Relaxed structures from a DFT study of the Σ11 (113)[1-10] symmetric tilt grain boundary in fcc Al

They can include metastable forms and reference structures, such as a clean host or a free molecule. Learned potentials proposed many of the starting structures, and made any amorphous part.

One form of the boundary (Al22), relaxed in r2SCAN:
{"group": "Cmcm", "cell": {"a": 2.825, "b": 9.368, "c": 26.878}, "sites": [["Al", "4c", 0, 0.4975, 0.25], ["Al", "8f", 0, 0.0455, 0.6582], ["Al", "8f", 0, 0.1362, 0.0222], ["Al", "8f", 0, 0.2266, 0.2003], ["Al", "8f", 0, 0.3188, 0.6118], ["Al", "8f", 0, 0.409, 0.0679]]}

One form of the boundary (Al24), relaxed in r2SCAN:
{"group": "Cmcm", "cell": {"a": 2.825, "b": 9.368, "c": 29.299}, "sites": [["Al", "4a", 0, 0, 0], ["Al", "4c", 0, 0.3667, 0.25], ["Al", "8f", 0, 0.0906, 0.6657], ["Al", "8f", 0, 0.1825, 0.1232], ["Al", "8f", 0, 0.2726, 0.5411], ["Al", "8f", 0, 0.3628, 0.7045], ["Al", "8f", 0, 0.4547, 0.0827]]}

The boundary's supercell (Al154), relaxed in r2SCAN:
154
Lattice="9.8863 4.6841 0 0 9.3683 0 0 0 26.8784" pbc="T T T"
Al 0.704 1.067 0.584
Al 2.116 5.751 0.584
Al 4.941 5.751 0.584
Al 7.766 5.751 0.584
Al 3.529 10.436 0.584
Al 6.353 10.435 0.584
Al 9.178 10.435 0.583
Al 0.704 3.617 1.77
Al 3.529 3.618 1.77
Al 6.354 3.617 1.77
Al 2.117 8.301 1.77
Al 4.941 8.302 1.77
Al 7.766 8.301 1.77
Al 9.178 12.985 1.77
Al 2.116 1.486 3.003
Al 0.704 6.17 3.003
Al 3.529 6.17 3.003
Al 6.353 6.17 3.003
Al 9.178 6.169 3.003
Al 4.941 10.854 3.003
Al 7.766 10.854 3.003
Al 2.116 4.033 4.18
Al 4.941 4.033 4.18
Al 7.765 4.032 4.181
Al 0.704 8.716 4.18
Al 3.528 8.717 4.18
Al 6.353 8.717 4.18
Al 9.178 8.716 4.18
Al 0.704 1.906 5.428
Al 3.529 1.906 5.428
Al 2.117 6.59 5.428
Al 4.942 6.59 5.428
Al 7.766 6.59 5.428
Al 6.354 11.275 5.429
Al 9.179 11.275 5.429
Al 0.703 4.452 6.56
Al 3.528 4.451 6.56
Al 6.352 4.452 6.56
Al 9.176 4.452 6.56
Al 2.115 9.136 6.559
Al 4.94 9.136 6.56
Al 7.765 9.136 6.559
Al 2.119 2.302 7.897
Al 0.706 6.987 7.897
Al 3.531 6.986 7.897
Al 6.355 6.986 7.897
Al 9.18 6.987 7.897
Al 4.943 11.67 7.897
Al 7.768 11.67 7.897
Al 0.709 4.452 9.234
Al 3.533 4.452 9.233
Al 6.359 4.452 9.234
Al 9.183 4.452 9.234
Al 2.122 9.136 9.233
Al 4.946 9.135 9.234
Al 7.77 9.136 9.233
Al 0.708 1.906 10.365
Al 3.534 1.906 10.365
Al 2.12 6.591 10.365
Al 4.945 6.59 10.365
Al 7.77 6.59 10.365
Al 6.356 11.274 10.365
Al 9.182 11.275 10.365
Al 2.121 4.033 11.613
Al 4.946 4.033 11.612
Al 7.771 4.033 11.613
Al 0.709 8.717 11.613
Al 3.533 8.717 11.613
Al 6.358 8.717 11.613
Al 9.183 8.717 11.613
Al 2.121 1.486 12.79
Al 0.708 6.17 12.79
Al 3.533 6.17 12.79
Al 6.358 6.17 12.79
Al 9.182 6.17 12.79
Al 4.945 10.854 12.79
Al 7.77 10.854 12.79
Al 0.708 3.618 14.022
Al 3.533 3.617 14.023
Al 6.358 3.617 14.023
Al 2.121 8.302 14.023
Al 4.945 8.301 14.023
Al 7.77 8.301 14.023
Al 9.183 12.986 14.023
Al 0.708 1.068 15.209
Al 2.121 5.752 15.209
Al 4.945 5.751 15.209
Al 7.77 5.751 15.209
Al 3.533 10.435 15.209
Al 6.358 10.435 15.209
Al 9.182 10.436 15.209
Al 2.12 3.199 16.442
Al 4.945 3.198 16.442
Al 0.708 7.883 16.442
Al 3.533 7.882 16.442
Al 6.357 7.882 16.442
Al 9.182 7.883 16.442
Al 7.77 12.567 16.442
Al 0.708 5.336 17.619
Al 3.533 5.336 17.619
Al 6.358 5.336 17.619
Al 9.183 5.336 17.62
Al 2.121 10.02 17.62
Al 4.945 10.019 17.619
Al 7.77 10.02 17.619
Al 0.708 2.778 18.868
Al 3.532 2.778 18.868
Al 2.12 7.462 18.867
Al 4.945 7.462 18.868
Al 7.769 7.462 18.868
Al 6.357 12.146 18.867
Al 9.182 12.147 18.867
Al 2.121 4.916 19.999
Al 4.946 4.917 19.999
Al 7.771 4.917 19.999
Al 0.71 9.601 19.999
Al 3.534 9.601 19.999
Al 6.358 9.601 19.999
Al 9.183 9.601 19.999
Al 2.119 2.383 21.336
Al 4.943 2.382 21.336
Al 0.707 7.066 21.336
Al 3.531 7.066 21.336
Al 6.356 7.067 21.336
Al 9.18 7.066 21.336
Al 7.768 11.751 21.336
Al 2.116 4.916 22.672
Al 4.94 4.917 22.673
Al 7.764 4.916 22.672
Al 0.703 9.6 22.673
Al 3.527 9.601 22.673
Al 6.353 9.601 22.673
Al 9.177 9.601 22.673
Al 0.704 2.778 23.804
Al 3.53 2.778 23.804
Al 2.116 7.462 23.804
Al 4.942 7.463 23.804
Al 7.767 7.462 23.804
Al 6.353 12.146 23.804
Al 9.178 12.146 23.804
Al 0.703 5.336 25.052
Al 3.528 5.336 25.052
Al 6.353 5.336 25.052
Al 9.177 5.335 25.052
Al 2.116 10.02 25.052
Al 4.94 10.02 25.051
Al 7.765 10.02 25.052
Al 2.116 3.198 26.229
Al 4.941 3.199 26.229
Al 0.704 7.882 26.229
Al 3.529 7.883 26.23
Al 6.354 7.883 26.229
Al 9.178 7.882 26.229
Al 7.766 12.566 26.229

The cleaved cell (Al22), relaxed in r2SCAN:
22
Lattice="2.8246 0 0 1.4123 4.6841 0 0 0 39.8784" pbc="T T F"
Al 2.116 2.316 7.246
Al 3.528 4.462 8.309
Al 0.703 1.911 9.629
Al 2.116 4.067 10.762
Al 2.116 1.514 12.019
Al 3.528 3.649 13.209
Al 0.703 1.076 14.422
Al 2.116 3.196 15.644
Al 2.116 0.64 16.842
Al 3.528 2.759 18.071
Al 0.703 0.205 19.221
Al 2.116 2.359 20.55
Al 0.703 0.209 21.894
Al 3.528 2.76 23.012
Al 2.116 0.649 24.27
Al 2.116 3.202 25.448
Al 0.703 1.092 26.688
Al 3.528 3.649 27.861
Al 2.116 1.515 29.129
Al 2.116 4.049 30.251
Al 0.703 1.912 31.578
Al 3.528 4.452 32.632

The cleaved cell (Al22), relaxed in r2SCAN with forces of up to 0.11 eV/Å left:
22
Lattice="2.8246 0 0 1.4123 4.6841 0 0 0 39.8784" pbc="T T F"
Al 0.703 1.916 7.201
Al 3.528 4.466 8.153
Al 2.116 2.322 9.611
Al 3.528 4.459 10.858
Al 0.703 1.907 12.028
Al 2.116 4.046 13.265
Al 2.116 1.492 14.454
Al 3.528 3.629 15.693
Al 0.703 1.07 16.889
Al 2.116 3.202 18.115
Al 2.116 0.65 19.3
Al 3.528 2.777 20.547
Al 0.703 0.227 21.687
Al 2.116 2.373 23.007
Al 0.703 0.226 24.349
Al 3.528 2.775 25.473
Al 2.116 0.668 26.736
Al 2.116 3.22 27.895
Al 0.703 1.086 29.177
Al 3.528 3.62 30.297
Al 2.116 1.487 31.634
Al 2.116 4.024 32.678
